Relaxed surfaces of Gd3Y13O23 (P1)

Miller indices refer to the conventional cell with roughly a = 9.2 Å, b = 9.2 Å, c = 9.2 Å, alpha = 109.5°, beta = 109.4°, gamma = 109.4°. A slab's termination, or an adsorbate's site, needn't be the most stable one. Unless it was free, the lattice is the bulk crystal's, which may come from another functional.

A (11-3) slab (12 Gd, 92 O and 52 Y atoms, net moment 28 μB), relaxed in r2SCAN with the first 73 atoms held:
156
Lattice="15.058 0 0 -7.5209 13.0635 0 0 0 26.7054" pbc="T T F"
O 9.103 5.646 11.003
O -1.643 12.005 11.004
O 5.732 12.57 11.019
O 5.92 5.746 11.147
O -0.164 2.163 11.153
O -0.139 9.225 11.155
O 7.686 8.802 11.292
O -3.691 9.219 11.286
O -5.891 12.202 11.297
Y 5.882 1.222 11.617
Gd 11.138 4.548 11.596
Y 9.651 7.76 11.615
Y 7.279 11.018 11.618
Y -3.762 11.444 11.621
Y 3.765 11.406 11.621
Gd 9.406 1.3 11.798
Y 1.87 1.365 11.815
Y -1.881 7.909 11.823
Y 5.626 7.909 11.817
Y 12.923 1.498 12.017
Y 0.013 4.355 12.015
Gd 7.487 4.386 11.997
Y 3.972 4.781 12.015
Y 0.231 11.275 12.025
Y 1.64 8.024 12.064
O 3.907 0.553 12.429
O 2.11 3.579 12.362
O -0.097 6.58 12.383
O 3.599 6.998 12.401
O -3.584 6.579 12.483
O 5.339 10.065 12.492
O 5.522 3.22 12.622
O -2.079 3.77 12.624
O 2.19 10.152 12.646
O 11.149 0.218 12.868
O 7.566 0.37 12.868
O 9.316 7.976 13.837
O -3.839 11.027 13.855
O 7.694 11.163 13.852
O 1.57 1.288 14.077
O 5.881 7.647 14.077
O -1.801 8.211 14.093
O 13.445 1.388 14.221
O 7.386 4.866 14.229
O -0.16 10.868 14.227
O 0.152 4.444 14.366
O 3.834 4.861 14.359
O 1.633 7.844 14.37
Gd 3.604 0.189 14.67
Y 2.118 3.401 14.689
Y -0.254 6.659 14.692
Y -3.768 7.048 14.695
Y 3.762 7.086 14.694
Y 5.886 9.927 14.691
Y -1.907 3.551 14.891
Y 5.644 3.551 14.897
Gd -5.648 10.005 14.872
Y 1.874 10.07 14.888
Gd 15.012 0.027 15.07
Y 11.497 0.423 15.089
Y 9.165 3.666 15.137
Y 7.756 6.917 15.098
Y -2.131 10.203 15.091
Y 0.017 13.06 15.089
O 2.114 12.285 15.435
O 7.427 2.221 15.457
O 11.123 2.64 15.475
O 3.911 9.258 15.503
O 3.941 2.22 15.557
O -2.195 5.707 15.566
O 9.714 5.794 15.72
O 5.526 11.925 15.696
O -2.075 12.475 15.698
O 1.905 3.544 7.764
O 0.05 6.773 7.82
O 3.662 6.787 7.863
O -1.736 3.366 8.12
O 5.726 3.753 8.133
O 1.671 10.025 8.135
O -1.69 10.118 8.209
O 7.673 0.135 8.257
O -0.164 0.468 8.292
O 11.32 0.491 8.284
O 9.208 3.473 8.255
O 7.412 6.559 8.312
Gd 3.644 8.935 8.426
Gd 1.876 5.624 8.46
Y 7.311 2.34 8.596
Y 11.301 2.701 8.596
Y 2.103 12.124 8.603
Y 3.765 2.816 8.694
Y -1.546 5.525 8.691
Y 9.295 5.638 8.82
Gd -0.064 8.772 8.779
Y -1.766 12.22 8.836
Y 5.624 12.339 8.799
Y 0.219 2.559 8.862
Y 5.391 5.857 8.872
Y 7.493 8.643 9.04
Y -3.493 9.16 9.074
Y -5.963 12.432 9.088
O 9.693 7.971 9.208
O -3.972 11.389 9.241
O 7.468 10.881 9.289
O 5.316 1.285 9.427
O 11.396 4.973 9.368
O 3.966 10.946 9.469
O 2.237 1.409 9.61
O -2.054 7.57 9.602
O 5.428 8.185 9.613
O 3.581 4.623 9.839
O 0.103 4.744 9.835
O 11.202 2.341 10.788
O 7.686 2.453 10.779
O 1.782 12.344 10.773
O -3.931 8.928 15.927
O 7.575 9.074 15.929
O 1.801 3.674 16.873
O 3.644 6.685 16.888
O 0.188 6.847 16.933
O -1.667 3.235 17.1
O 5.776 3.875 17.111
O 1.545 9.966 17.113
O -1.612 10.104 17.231
O -0.216 0.514 17.278
O 7.406 6.464 17.277
O 7.728 0.086 17.397
O 11.356 0.554 17.5
O 9.11 3.477 17.49
Y 7.214 2.257 17.656
Y 11.292 2.791 17.672
Y 2.136 12.047 17.714
Gd 3.624 8.902 17.796
Y 3.774 2.676 17.863
Y -1.665 5.578 17.86
Y 9.5 5.791 17.891
Y 5.67 12.141 17.874
Y -1.96 12.273 17.943
Y 0.308 2.604 18.041
Y 5.303 5.884 18.037
Gd 1.863 5.577 18.064
Gd -0.133 8.714 18.082
Y 7.52 8.741 18.11
Y -3.615 9.108 18.11
Y -5.839 12.371 18.179
O 5.387 1.313 18.423
O 11.388 4.857 18.426
O 3.947 10.966 18.405
O 9.572 7.949 18.47
O 7.484 10.957 18.45
O -3.928 11.298 18.479
O 2.09 1.4 18.613
O -2.05 7.666 18.57
O 5.516 8.049 18.616
O 0.049 4.614 18.895
O 3.702 4.647 18.889

A (11-3) slab (12 Gd, 92 O and 52 Y atoms, net moment 28 μB), relaxed in r2SCAN with the first 67 atoms held:
156
Lattice="15.058 0 0 -7.5209 13.0635 0 0 0 27.6751" pbc="T T F"
O 9.321 7.987 11.733
O 7.699 11.175 11.748
O -3.834 11.038 11.751
O 1.574 1.299 11.973
O 5.886 7.659 11.973
O -1.796 8.223 11.989
O 13.45 1.399 12.117
O 7.391 4.878 12.125
O -0.156 10.88 12.123
O 0.157 4.455 12.262
O 3.839 4.872 12.255
O 1.638 7.855 12.266
Gd 3.609 0.201 12.566
Y 2.123 3.413 12.585
Y -0.249 6.671 12.588
Y -3.763 7.059 12.591
Y 3.767 7.097 12.59
Y 5.891 9.938 12.587
Y -1.903 3.563 12.787
Y 5.649 3.562 12.793
Gd -5.643 10.016 12.768
Y 1.879 10.082 12.784
Y 7.542 0.008 12.985
Gd 15.017 0.039 12.966
Y 11.502 0.434 12.985
Y 9.17 3.677 13.033
Y 7.761 6.928 12.995
Y -2.126 10.215 12.987
O 2.119 12.296 13.331
O 7.432 2.233 13.353
O 11.128 2.651 13.371
O 3.916 9.269 13.399
O 3.946 2.232 13.453
O -2.19 5.718 13.462
O 9.719 5.805 13.616
O 5.53 11.937 13.592
O -2.07 12.487 13.594
O -3.901 8.935 13.838
O 7.575 9.087 13.837
O 1.788 3.629 14.807
O 3.69 6.68 14.825
O 0.166 6.817 14.821
O -1.647 3.3 15.047
O 1.578 10.004 15.046
O 5.729 3.864 15.062
O -0.143 0.519 15.199
O 7.369 6.522 15.197
O -1.605 10.105 15.191
O 7.682 0.097 15.336
O 11.363 0.514 15.329
O 9.163 3.497 15.34
Gd 3.613 8.906 15.639
Y 7.275 2.313 15.662
Y 3.762 2.701 15.664
Y 11.292 2.739 15.664
Y -1.643 5.58 15.66
Y 2.127 12.118 15.659
Gd 1.882 5.658 15.841
Y 9.403 5.724 15.858
Y -1.899 12.268 15.861
Y 5.653 12.267 15.866
Gd -0.037 8.744 16.04
Y 0.227 2.57 16.068
Y 5.399 5.857 16.061
Y 7.546 8.714 16.058
Y -3.553 9.139 16.059
Y -5.884 12.382 16.107
O -1.775 5.64 8.61
O 7.578 2.422 8.785
O 11.2 2.439 8.822
O 1.9 12.265 8.757
O 9.254 5.651 9.051
O -1.741 12.08 9.08
O 5.731 12.456 9.106
Gd 11.403 4.68 9.212
O 5.863 5.77 9.177
O 7.682 8.856 9.236
O -3.719 9.145 9.192
O -0.147 9.14 9.244
O -5.827 12.192 9.235
O -0.146 2.239 9.27
Gd 9.413 1.297 9.439
Y -3.74 11.352 9.547
Y -1.84 7.712 9.625
Y 9.653 7.757 9.563
Y 7.335 11.063 9.553
Y 5.979 1.173 9.661
Gd 7.509 4.434 9.711
Y 3.764 11.534 9.667
Y 1.755 1.351 9.783
Y 12.916 1.507 9.842
Y -0.244 4.419 9.84
Y 5.768 7.87 9.8
Y 0.201 11.239 9.815
Y 4.036 4.804 10.04
O 2.191 3.613 10.147
Y 1.585 8.09 10.061
O 3.59 7.046 10.232
O 3.875 0.625 10.385
O 0.072 6.57 10.389
O 5.324 10.003 10.423
O -3.632 6.588 10.502
O 5.488 3.222 10.593
O 2.251 10.145 10.608
O 12.884 3.761 10.653
O 11.11 0.269 10.832
O 7.607 0.392 10.824
O 9.646 7.926 16.444
O 5.323 1.375 16.54
O 11.451 4.923 16.535
O 7.447 10.91 16.467
O -3.923 11.397 16.522
O 3.937 10.938 16.562
O 2.195 1.432 16.712
O -2.02 7.59 16.7
O 5.466 8.15 16.674
O 3.622 4.587 16.913
O 0.053 4.719 16.913
O 11.141 2.336 17.891
O 7.709 2.447 17.924
O 1.725 12.392 17.923
O 9.069 5.611 18.137
O -1.572 12.065 18.125
O 5.784 12.589 18.102
O -0.159 9.208 18.219
O -0.143 2.113 18.255
O 5.933 5.802 18.264
O -3.732 9.269 18.411
O 7.714 8.74 18.505
Y 9.705 7.74 18.637
Y 7.227 10.978 18.649
O -5.941 12.17 18.558
Y 5.75 1.284 18.74
Y -3.706 11.499 18.727
Gd 11.174 4.601 18.779
Y 3.769 11.379 18.84
Gd 9.485 1.233 18.946
Y 1.933 1.423 18.87
Y -1.874 7.862 18.925
Y 5.483 7.963 18.856
Y 12.856 1.541 19.015
Gd 7.396 4.31 19.008
Y -0.015 4.404 19.079
Y 3.883 4.764 19.081
Y 0.254 11.119 19.062
Y 1.692 7.97 19.188
O 3.848 0.555 19.375
O -3.598 6.647 19.437
O -0.067 6.608 19.426
O 5.383 10.042 19.432
O 5.465 3.331 19.521
O 2.028 3.601 19.45
O 3.604 6.93 19.548
O -2.023 3.696 19.596
O 2.117 10.068 19.575
O 11.225 0.312 19.859

A (111) slab (12 Gd, 92 O and 52 Y atoms, net moment 28 μB), relaxed in r2SCAN with the first 72 atoms held:
156
Lattice="15.0579 0 0 7.5151 13.0509 0 0 0 26.76" pbc="T T F"
O 17.218 5.817 11.04
O 13.059 11.934 11.035
O 20.456 12.45 11.037
O 11.458 9.242 11.132
O 11.459 2.194 11.167
O 5.301 5.738 11.165
O 14.949 2.286 11.279
O 3.592 2.651 11.302
O 9.606 12.297 11.301
Gd 15.041 0.074 11.637
Y 3.998 0.442 11.636
Y 16.684 3.7 11.637
Y 20.407 10.195 11.624
Y 7.514 0.014 11.661
Y 5.619 3.566 11.849
Y 13.153 3.583 11.833
Gd 15.268 6.962 11.753
Gd 9.442 10.054 11.819
Y 16.92 10.094 11.838
Y 11.047 0.144 12.015
Y 9.642 3.423 12.039
Y 7.261 6.711 12.02
Y 11.294 7.081 12.023
Y 18.801 7.105 12.042
Y 13.397 9.953 12.043
O 7.667 4.49 12.351
O 11.357 4.868 12.388
O 9.193 7.823 12.378
O 5.929 1.387 12.495
O 9.112 1.295 12.599
O 14.877 4.897 12.551
O 5.666 8.223 12.63
O 13.37 7.705 12.689
O 16.887 8.087 12.917
O 18.703 11.024 12.881
O 15.195 11.174 12.895
O 3.577 0.296 13.843
O 17.006 3.416 13.848
O 15.125 0.453 13.881
O 13.066 3.239 14.111
O 5.405 3.756 14.114
O 9.682 10.173 14.116
O 11.465 0.547 14.208
O 3.923 6.55 14.243
O 12.824 10.094 14.242
O 9.613 3.602 14.378
O 7.413 6.642 14.355
O 11.114 7.007 14.378
Y 5.357 1.501 14.701
Gd 7.505 4.43 14.714
Y 15.037 4.37 14.737
Y 11.521 4.798 14.713
Y 9.149 8.056 14.714
Gd 7.732 11.318 14.829
Y 1.869 1.399 14.915
Gd 9.449 1.359 14.896
Y 5.617 7.939 14.91
Y 13.142 7.923 14.926
Y 13.404 1.258 15.12
Y 3.511 4.501 15.092
Y 17.164 7.779 15.116
Y 14.784 11.067 15.097
Y 18.816 11.437 15.1
Y 11.266 11.462 15.119
O 15.19 8.846 15.427
O 18.879 9.225 15.465
O 16.715 12.179 15.455
O 13.452 5.744 15.572
O 7.342 9.253 15.627
O 16.635 5.651 15.675
O 13.189 12.579 15.706
O 20.893 12.061 15.765
O 7.575 4.701 7.825
O 11.18 4.676 7.803
O 9.373 7.831 7.825
O 9.655 1.403 8.126
O 5.534 7.686 8.137
O 3.875 4.828 8.227
O 13.057 8.026 8.184
O 14.99 11.033 8.186
O 12.91 1.357 8.335
O 17.101 7.957 8.326
O 11.443 10.953 8.304
O 18.655 11.309 8.265
Gd 15.036 8.85 8.545
Y 9.384 5.744 8.592
Y 12.776 5.842 8.597
Y 19.028 9.114 8.621
Y 16.723 12.404 8.62
Gd 7.848 2.676 8.672
Gd 17.077 5.748 8.736
Y 7.514 8.601 8.7
Y 20.572 12.309 8.848
Y 11.271 2.736 8.885
Y 5.875 5.601 8.878
Y 11.05 8.827 8.856
Y 13.168 12.146 8.86
Y 14.732 2.366 9.031
Y 3.776 2.796 9.095
Y 9.692 12.064 9.074
O 0.216 0.106 9.191
O 3.856 0.568 9.243
O 16.698 3.435 9.313
O 5.947 10.145 9.441
O 7.299 0.53 9.476
O 5.848 3.282 9.646
O 13.269 3.924 9.63
O 9.051 10.03 9.586
O 11.166 6.665 9.836
O 9.341 3.713 9.863
O 7.671 6.799 9.857
O 18.633 9.007 10.785
O 15.109 9.134 10.779
O 16.989 12.105 10.785
O 3.653 2.34 15.95
O 15.201 2.477 15.97
O 9.359 12.446 15.993
O 7.612 4.733 16.944
O 11.107 4.686 16.895
O 9.468 7.761 16.894
O 5.458 7.572 17.14
O 9.706 1.463 17.158
O 13.011 8.141 17.199
O 12.821 1.345 17.314
O 3.867 4.948 17.266
O 11.509 10.91 17.305
O 14.919 10.957 17.397
O 17.143 7.929 17.452
O 18.599 11.403 17.498
Gd 15.062 8.812 17.723
Y 19.091 9.18 17.718
Y 16.616 12.446 17.688
Y 12.825 5.85 17.833
Gd 16.935 5.616 17.89
Y 7.506 8.729 17.891
Y 20.773 12.229 17.933
Y 13.127 12.431 17.898
Y 14.824 2.365 18.135
Y 3.794 2.693 18.139
Y 11.265 2.873 18.064
Y 5.972 5.571 18.084
Y 10.941 8.809 18.074
Gd 7.721 2.607 18.156
Y 9.38 5.748 18.189
Y 9.598 12.134 18.16
O 5.872 10.125 18.428
O 0.135 0.172 18.483
O 3.793 0.499 18.507
O 16.764 3.47 18.472
O 7.386 0.446 18.593
O 13.249 3.818 18.602
O 9.169 10.047 18.626
O 5.728 3.459 18.788
O 7.57 6.778 18.924
O 11.196 6.791 18.909
O 9.476 3.673 19.014

A (-311) slab (12 Gd, 92 O and 52 Y atoms, net moment 28 μB), relaxed in r2SCAN with the first 72 atoms held:
156
Lattice="15.0691 0 0 7.5365 13.0385 0 0 0 26.7398" pbc="T T F"
O 15.239 2.627 11.019
O 19.397 8.748 11.019
O 7.469 8.814 11.098
O 13.564 5.296 11.152
O 20.79 11.942 11.242
O 13.561 12.357 11.176
O 11.834 2.309 11.267
O 17.143 12.283 11.286
Y 13.679 1.094 11.625
Y 2.13 1.518 11.624
Y 17.451 7.614 11.63
Y 18.856 10.858 11.633
Gd 9.749 1.454 11.674
Gd 7.55 4.399 11.656
Y 4.019 4.488 11.84
Y 11.552 4.499 11.826
Gd 7.784 11.008 11.759
Y 15.316 11.03 11.839
Y 5.618 1.345 12.03
Y 15.552 4.625 11.991
Y 5.891 7.5 12.035
Y 13.416 7.473 12.002
Y 9.422 7.893 12.02
Y 11.797 11.149 12.026
O 13.524 9.7 12.349
O 11.306 6.706 12.357
O 9.814 10.093 12.382
O 0.557 0.131 12.509
O 9.534 3.68 12.511
O 17.033 9.643 12.504
O 3.68 0.234 12.632
O 15.533 6.893 12.578
O 7.853 6.384 12.654
O 2.295 3.4 12.885
O 5.817 3.515 12.857
O 3.932 6.529 12.895
O 13.258 1.267 13.845
O 9.783 1.085 13.885
O 19.145 11.152 13.853
O 11.868 4.404 14.096
O 15.247 11.322 14.096
O 6.035 0.952 14.23
O 15.009 4.47 14.176
O 13.261 7.598 14.319
O 6.032 8.013 14.253
O 11.842 11.003 14.344
O 9.614 7.939 14.364
Gd 15.09 0.055 14.733
Y 9.922 3.27 14.707
Y 11.327 6.513 14.711
Y 13.686 9.788 14.702
Y 17.206 10.213 14.701
Gd 15.324 6.664 14.836
Gd 9.757 10.149 14.752
Y 11.559 0.144 14.918
Y 4.023 0.155 14.904
Y 7.787 6.686 14.916
Y 8.022 0.281 15.068
Y 5.887 3.129 15.08
Y 13.431 3.156 15.112
Y 16.962 3.549 15.097
Y 4.268 6.805 15.104
Y 20.694 10.04 15.107
O 3.777 2.361 15.434
O 5.995 5.355 15.426
O 17.355 5.749 15.459
O 9.504 5.299 15.582
O 15.634 8.825 15.586
O 9.541 12.374 15.588
O 15.393 2.04 15.731
O 8.004 2.549 15.655
O 18.756 8.929 15.71
O 11.513 6.739 7.812
O 9.744 9.892 7.811
O 13.321 9.943 7.83
O 4.224 0.114 8.11
O 7.712 6.875 8.096
O 5.719 3.318 8.221
O 2.102 3.571 8.227
O 7.523 0.165 8.287
O 13.599 3.649 8.302
O 4.254 6.625 8.267
O 5.969 9.683 8.293
Y 3.823 2.179 8.612
Gd 7.695 2.3 8.649
Y 6.132 5.484 8.62
Gd 17.344 5.785 8.592
Gd 15.034 8.815 8.586
Y 11.537 8.852 8.565
Y 9.648 5.983 8.667
Y 9.997 11.89 8.665
Y 15.343 2.44 8.836
Y 19.115 8.828 8.769
Y 7.998 8.972 8.826
Y 13.057 5.685 8.915
Y 13.405 11.871 8.877
Y 20.935 11.75 9.032
Y 16.898 12.243 9.016
Y 11.86 2.489 9.053
O 13.527 0.97 9.21
O 9.894 1.425 9.241
O 18.81 11.084 9.317
O 1.901 0.973 9.449
O 8.119 4.422 9.478
O 17.033 7.958 9.463
O 11.196 4.556 9.601
O 15.425 10.695 9.638
O 7.98 11.308 9.55
O 9.841 7.77 9.845
O 13.44 7.813 9.752
O 11.458 10.857 9.86
O 4.077 2.453 10.79
O 17.309 5.408 10.772
O 5.722 5.598 10.792
O 17.366 12.099 15.949
O 20.889 12.204 15.931
O 11.484 2.187 15.964
O 11.6 6.803 16.893
O 9.861 9.797 16.929
O 13.281 9.943 16.882
O 4.38 0.12 17.133
O 7.651 7.003 17.127
O 7.471 0.189 17.244
O 13.643 3.703 17.3
O 5.987 9.61 17.304
O 5.718 3.176 17.413
O 17.074 3.646 17.401
O 4.379 6.688 17.425
Y 3.705 2.17 17.677
Y 6.203 5.384 17.677
Gd 17.456 5.827 17.843
Y 15.312 2.218 17.914
Gd 7.903 2.368 17.877
Y 9.634 5.881 17.865
Gd 15.115 8.815 17.931
Y 18.996 8.944 17.878
Y 9.927 11.972 17.892
Y 8.139 9.042 18.008
Y 13.411 11.749 18.044
Y 11.758 2.432 18.131
Y 12.999 5.716 18.09
Y 20.993 11.847 18.114
Y 16.997 12.232 18.118
Y 11.567 8.847 18.177
O 1.972 1.037 18.434
O 13.478 1.036 18.444
O 8.03 4.481 18.448
O 17.106 7.921 18.401
O 9.851 1.345 18.483
O 18.889 11.087 18.468
O 11.281 4.517 18.638
O 7.941 11.193 18.588
O 15.39 10.856 18.694
O 13.435 7.713 18.842
O 9.736 7.825 18.907
O 11.596 10.94 18.937

A (1-31) slab (12 Gd, 92 O and 52 Y atoms, net moment 28 μB), relaxed in r2SCAN with the first 72 atoms held:
156
Lattice="15.0691 0 0 7.5106 13.0511 0 0 0 26.7211" pbc="T T F"
O 3.914 3.871 11.031
O 11.287 4.438 11.019
O 15.597 10.801 11.017
O 2.267 1.194 11.147
O 9.806 7.187 11.151
O 18.72 10.72 11.156
O 15.514 4.292 11.269
O 13.327 7.253 11.25
O 17.044 7.633 11.29
Y 11.308 2.154 11.62
Y 13.398 5.027 11.625
Y 17.432 5.425 11.634
Y 13.65 11.955 11.632
Y 5.872 5.006 11.661
Gd 15.06 8.679 11.685
Gd 15.306 2.086 11.804
Y 11.53 8.534 11.83
Y 19.063 8.551 11.836
Y 7.768 2.018 11.851
Y 4.25 1.88 12.026
Y 9.404 5.151 12.027
Y 7.993 8.438 12.009
Y 20.657 11.657 12.003
Gd 9.72 12.029 11.988
Y 17.169 12.098 12.031
O 6.005 9.452 12.363
O 9.753 9.821 12.374
O 13.243 2.884 12.513
O 4.31 6.379 12.5
O 13.229 9.92 12.533
O 11.598 0.159 12.635
O 7.451 6.326 12.589
O 11.805 12.697 12.658
O 9.596 2.955 12.849
O 6.013 3.084 12.882
O 15.21 13.037 12.876
O 17.015 5.275 13.839
O 13.505 5.441 13.84
O 15.364 8.398 13.889
O 15.615 2.097 14.091
O 11.443 8.218 14.105
O 18.816 8.784 14.093
O 3.669 2.015 14.23
O 9.796 5.541 14.222
O 17.335 11.533 14.226
O 7.974 8.638 14.344
O 20.856 11.599 14.325
O 9.504 11.979 14.365
Y 13.668 3.251 14.706
Y 3.768 6.5 14.694
Y 5.858 9.374 14.699
Y 13.401 9.352 14.736
Y 9.892 9.772 14.709
Gd 7.52 13.025 14.759
Gd 7.766 6.432 14.878
Y 15.297 6.364 14.925
Y 11.523 12.897 14.91
Y 19.059 12.881 14.905
Y 5.607 2.953 15.078
Gd 9.738 3.324 15.062
Y 2.119 3.393 15.106
Y 11.779 6.227 15.1
Y 16.933 9.497 15.101
Y 15.522 12.784 15.083
O 6.024 0.747 15.438
O 9.772 1.116 15.449
O 13.247 1.215 15.607
O 5.703 7.23 15.587
O 11.839 10.725 15.574
O 11.823 3.992 15.733
O 4.058 4.505 15.709
O 14.98 10.672 15.664
O 5.937 9.636 7.806
O 9.579 9.687 7.802
O 7.7 12.828 7.853
O 3.846 0.034 8.098
O 7.98 6.435 8.108
O 5.809 2.918 8.238
O 9.525 3.238 8.24
O 18.971 12.675 8.169
O 15.452 13.043 8.206
O 2.264 2.919 8.28
O 11.241 6.334 8.285
O 17.235 9.853 8.347
Y 7.751 10.719 8.549
Y 5.837 0.722 8.607
Y 9.891 1.065 8.612
Gd 7.56 4.329 8.594
Y 11.192 10.906 8.638
Y 6.226 7.667 8.695
Y 13.44 0.527 8.794
Y 1.871 0.802 8.841
Y 11.413 4.231 8.846
Gd 15.368 10.92 8.753
Y 4.014 4.06 8.857
Y 9.623 7.761 8.861
Y 19.305 10.581 8.86
Y 15.599 4.057 9.034
Y 13.012 7.262 8.993
Gd 17.264 7.764 9.016
O 13.576 5.06 9.23
O 17.316 5.53 9.271
O 11.861 2.095 9.449
O 5.647 5.549 9.479
O 13.275 11.548 9.469
O 14.953 2.038 9.565
O 19.306 8.264 9.627
O 11.655 8.883 9.613
O 7.708 8.718 9.845
O 9.545 11.668 9.807
O 21.092 11.693 9.856
O 9.48 0.941 10.775
O 5.975 1.094 10.785
O 7.833 4.052 10.812
O 15.224 4.337 15.96
O 17.116 7.277 15.957
O 13.571 7.441 16.009
O 9.476 9.641 16.88
O 5.958 9.785 16.892
O 7.807 12.723 16.923
O 3.763 0.131 17.122
O 8.135 6.383 17.114
O 18.916 12.522 17.115
O 2.321 2.829 17.277
O 11.198 6.294 17.303
O 17.25 9.838 17.279
O 15.523 13.028 17.401
O 5.766 2.826 17.483
O 9.472 3.294 17.476
Y 5.838 0.601 17.643
Y 9.99 1.055 17.709
Gd 7.476 4.352 17.778
Y 13.428 0.638 17.897
Y 11.642 4.099 17.907
Y 3.976 4.285 17.884
Y 6.122 7.607 17.853
Y 11.282 10.849 17.869
Gd 15.315 10.887 17.965
Y 1.783 0.714 18.076
Y 15.502 4.036 18.134
Y 13.048 7.246 18.116
Y 9.609 7.856 18.055
Y 19.378 10.554 18.111
Gd 17.329 7.632 18.154
Y 7.74 10.711 18.176
O 11.801 2.029 18.44
O 5.68 5.506 18.416
O 13.307 11.592 18.422
O 13.534 5.117 18.499
O 17.235 5.412 18.517
O 15.079 1.967 18.634
O 19.262 8.363 18.647
O 11.588 8.737 18.631
O 7.775 8.609 18.911
O 21.003 11.747 18.932
O 9.57 11.764 18.912
